Relaxed structures: P21/c XeF4(100) on P63/mmc MoSe2(0001)

1 cell of XeF4(100) on 4 of MoSe2(0001), with [010] along [1-100]; the film is strained by +1.5% and −2.1% in the plane and −0.5% along its normal. The learned potential PET-MAD placed the film on the substrate, for up to three pairs of terminations. DFT then relaxed up to 6 Å on each side of the interface, with the rest of the substrate held and the rest of the film rigid, and the same atoms of each slab alone.

The interface (40 F, 16 Mo, 32 Se and 10 Xe atoms), relaxed in r2SCAN+rVV10:
98
Lattice="0 5.733 0 -6.6199 0 0 0 0 60.48" pbc="T T F"
Se -4.96 0.955 7.732
Se -1.65 0.955 7.732
Se -6.615 3.822 7.732
Se -3.305 3.822 7.732
Mo -6.617 1.91 9.387
Mo -3.307 1.91 9.387
Mo -4.962 4.777 9.387
Mo -1.652 4.777 9.387
Se -4.962 0.954 11.036
Se -1.653 0.954 11.036
Se -6.617 3.821 11.036
Se -3.307 3.821 11.036
Se -3.31 1.911 14.321
Se 0 1.911 14.321
Se -4.965 4.777 14.321
Se -1.655 4.777 14.321
Mo -4.965 0.956 15.98
Mo -1.655 0.956 15.98
Mo -3.31 3.822 15.98
Mo 0 3.822 15.98
Se -3.31 1.911 17.639
Se 0 1.911 17.639
Se -4.965 4.777 17.639
Se -1.655 4.777 17.639
Se -4.965 0.956 20.884
Se -1.655 0.956 20.884
Se -3.31 3.822 20.884
Se 0 3.822 20.884
Mo -3.31 1.911 22.543
Mo 0 1.911 22.543
Mo -4.965 4.777 22.543
Mo -1.655 4.777 22.543
Se -4.965 0.956 24.202
Se -1.655 0.956 24.202
Se -3.31 3.822 24.202
Se 0 3.822 24.202
Se -4.934 2.864 27.401
Se -1.622 2.864 27.402
Se -6.589 5.723 27.408
Se -3.279 5.725 27.408
Mo -6.586 1.903 29.053
Mo -3.277 1.907 29.052
Mo -4.933 4.772 29.062
Mo -1.624 4.772 29.063
Se -3.279 0.002 30.718
Se -4.931 2.857 30.7
Se -1.619 2.855 30.699
Se -6.588 5.729 30.721
F -6.567 2.39 33.221
F -3.216 3.491 33.175
F -4.476 1.415 34.643
F -1.167 4.486 34.659
Xe -6.421 1.49 34.94
Xe -3.119 4.402 34.897
F -5.083 4.308 35.014
F -1.76 1.581 35.1
F -3.033 5.324 36.639
F -6.281 0.556 36.675
F -4.107 2.451 37.217
F -0.78 3.441 37.222
F -2.012 1.381 38.666
F -5.323 4.49 38.722
Xe -3.962 1.52 38.942
Xe -0.66 4.388 38.94
F -5.912 1.667 39.22
F -2.626 4.292 39.159
F -3.793 0.574 40.665
F -0.556 5.353 40.656
F -1.578 2.479 41.232
F -4.807 3.43 41.225
F -6.049 1.381 42.669
F -2.74 4.49 42.724
Xe -1.379 1.52 42.944
Xe -4.697 4.388 42.942
F -3.329 1.667 43.222
F -0.043 4.292 43.161
F -1.21 0.574 44.668
F -4.593 5.353 44.658
F -5.615 2.479 45.234
F -2.224 3.43 45.227
F -3.466 1.381 46.671
F -0.157 4.49 46.727
Xe -5.416 1.52 46.947
Xe -2.114 4.388 46.944
F -0.746 1.667 47.224
F -4.08 4.292 47.163
F -5.266 0.6 48.694
F -1.987 5.324 48.686
F -2.962 2.368 49.18
F -6.15 3.58 49.22
F -0.756 1.505 50.737
F -4.052 4.472 50.856
Xe -2.721 1.573 50.977
Xe -6.026 4.4 51.011
F -4.678 1.65 51.305
F -1.377 4.324 51.253
F -2.48 0.864 52.784
F -5.874 5.152 52.815

The strained slab of P21/c XeF4(100) alone (40 F and 10 Xe atoms), relaxed in r2SCAN+rVV10:
50
Lattice="0 5.733 0 -6.6199 0 0 0 0 33.6" pbc="T T F"
F -0.049 2.31 7.003
F -3.317 3.552 6.97
F -4.551 1.435 8.492
F -1.243 4.45 8.516
Xe -3.197 4.383 8.721
Xe -6.499 1.495 8.755
F -1.837 1.566 8.945
F -5.159 4.315 8.864
F -6.323 0.632 10.518
F -3.074 5.252 10.481
F -4.01 2.442 11.076
F -0.679 3.455 11.081
F -1.899 1.385 12.527
F -5.21 4.495 12.583
Xe -3.849 1.524 12.803
Xe -0.547 4.392 12.8
F -2.513 4.296 13.02
F -5.799 1.671 13.081
F -3.68 0.578 14.526
F -0.443 5.357 14.516
F -1.465 2.483 15.093
F -4.694 3.434 15.085
F -5.936 1.385 16.529
F -2.627 4.495 16.585
Xe -1.266 1.524 16.805
Xe -4.584 4.392 16.803
F -6.55 4.296 17.022
F -3.216 1.671 17.083
F -1.097 0.578 18.528
F -4.48 5.357 18.519
F -5.502 2.483 19.095
F -2.111 3.434 19.088
F -3.353 1.385 20.532
F -0.044 4.495 20.587
Xe -5.303 1.524 20.807
Xe -2.001 4.392 20.805
F -3.967 4.296 21.024
F -0.633 1.671 21.085
F -1.874 5.328 22.547
F -5.153 0.604 22.555
F -2.849 2.372 23.041
F -6.036 3.584 23.081
F -0.642 1.509 24.598
F -3.939 4.476 24.716
Xe -2.608 1.577 24.837
Xe -5.913 4.404 24.872
F -1.264 4.328 25.113
F -4.564 1.654 25.166
F -2.367 0.868 26.645
F -5.76 5.156 26.676
